Relaxed structures: GaAs/In0.0625Al0.1875Ga0.75As0.625P0.375 on GaAs(001)

Each layer is strained to the substrate's lattice, and an alloy is one quasirandom cell.

Bulk In0.0625Al0.1875Ga0.75As0.625P0.375, strained in its (001) plane (3 Al, 10 As, 12 Ga, 1 In and 6 P atoms), relaxed in r2SCAN+rVV10:
32
Lattice="7.9917 0 0 0 7.9917 0 0 0 11.1048" pbc="T T T"
Ga 4.014 0.017 0.742
Ga 7.979 0.063 0.692
Al 7.977 3.924 0.669
Ga 4.015 3.974 0.726
As 1.986 0.014 2.108
As 6.011 0.026 2.131
As 1.982 3.981 2.105
As 6.015 3.968 2.131
Ga 1.947 6.001 3.511
Ga 6.045 6.001 3.512
Ga 1.997 1.991 3.551
Ga 5.994 1.99 3.555
P 4.009 1.985 4.859
P 7.977 1.988 4.861
As 3.997 6.01 4.881
P 7.989 6.013 4.885
Ga 7.975 0.023 6.221
Ga 4.012 3.934 6.2
Al 7.975 3.986 6.151
Ga 4.01 0.067 6.262
P 1.984 0.108 7.523
As 1.98 3.884 7.53
P 6.005 0.019 7.606
As 6.009 3.986 7.614
Al 1.948 1.948 9
Ga 6.04 1.951 9.01
In 1.997 6.036 8.959
Ga 5.994 6.048 8.966
P 0.002 1.979 10.384
As 3.994 1.98 10.387
As 4.085 6.005 10.471
As 7.9 6.002 10.473

A superlattice of the two layers (4 Al, 39 As, 43 Ga, 1 In and 9 P atoms), relaxed in r2SCAN:
96
Lattice="7.9917 0 0 0 7.9917 0 0 0 33.6104" pbc="T T T"
Ga 3.992 0.034 0.705
Ga 0.005 3.995 0.687
Ga 3.992 3.961 0.71
Ga 0.005 7.99 0.679
As 1.993 0.004 2.112
As 6.001 0.005 2.103
As 1.993 3.991 2.115
As 6 3.99 2.107
Ga 1.99 1.997 3.53
Ga 6.003 1.997 3.526
Ga 1.998 5.994 3.519
Ga 5.994 5.994 3.513
As -0.001 1.997 4.949
As 3.998 1.997 4.935
As 3.998 5.994 4.933
As 7.99 5.994 4.934
Ga 3.997 -0.001 6.352
Ga 0 3.999 6.355
Ga 3.997 3.996 6.351
Ga 0 7.988 6.356
As 1.999 3.997 7.768
As 5.993 3.997 7.769
As 1.999 7.991 7.768
As 5.993 7.991 7.769
Ga 1.998 1.998 9.182
Ga 5.994 1.998 9.183
Ga 1.999 5.994 9.184
Ga 5.993 5.994 9.184
As 0 1.998 10.599
As 3.996 1.998 10.6
As 0 5.994 10.6
As 3.996 5.994 10.597
Ga 0 0 12.017
Ga 0 3.996 12.015
Ga 3.996 3.997 12.013
Ga 3.996 7.99 12.014
As 1.999 3.999 13.428
As 5.992 3.999 13.431
As 2.001 7.99 13.43
As 5.991 7.99 13.433
Ga 2.004 1.999 14.838
Ga 5.987 1.999 14.841
Ga 1.997 5.994 14.849
Ga 5.994 5.994 14.855
As 0.001 2.005 16.247
As 3.994 2.003 16.269
As 0.003 5.99 16.267
As 3.992 5.991 16.266
Ga 0.003 0.012 17.659
Al 0.003 3.988 17.675
Ga 3.992 4.001 17.695
Ga 3.992 7.989 17.675
As 1.991 0.007 19.086
As 5.999 0 19.068
As 1.988 3.992 19.11
As 6.003 3.998 19.093
Ga 1.997 1.988 20.528
Ga 5.992 1.986 20.491
Ga 1.954 6.008 20.507
Ga 6.035 6.008 20.496
P 4.017 1.982 21.826
P 7.967 1.986 21.824
As 3.999 6.014 21.876
P 7.985 6.016 21.864
Al 7.971 3.983 23.124
Ga 7.971 0.027 23.198
Ga 4.013 0.073 23.246
Ga 4.017 3.929 23.177
P 1.982 0.111 24.502
As 1.978 3.881 24.505
P 6.006 0.019 24.59
As 6.011 3.985 24.594
In 1.998 6.035 25.94
Al 1.948 1.947 25.98
Ga 6.041 1.95 25.989
Ga 5.994 6.049 25.951
P 0.001 1.977 27.361
As 3.995 1.977 27.366
As 4.087 6.007 27.459
As 7.899 6.004 27.459
Ga 4.018 0.021 28.839
Ga 7.976 0.068 28.785
Al 7.974 3.917 28.751
Ga 4.02 3.969 28.812
As 1.983 0.019 30.202
As 6.014 0.036 30.242
As 1.98 3.972 30.176
As 6.019 3.954 30.219
Ga 1.998 2.002 31.644
Ga 1.941 5.987 31.577
Ga 6.054 5.987 31.591
Ga 5.996 2.001 31.686
As 3.994 5.991 32.937
P 0.01 2.001 32.981
P 3.987 2 32.978
P 0.005 5.989 32.963
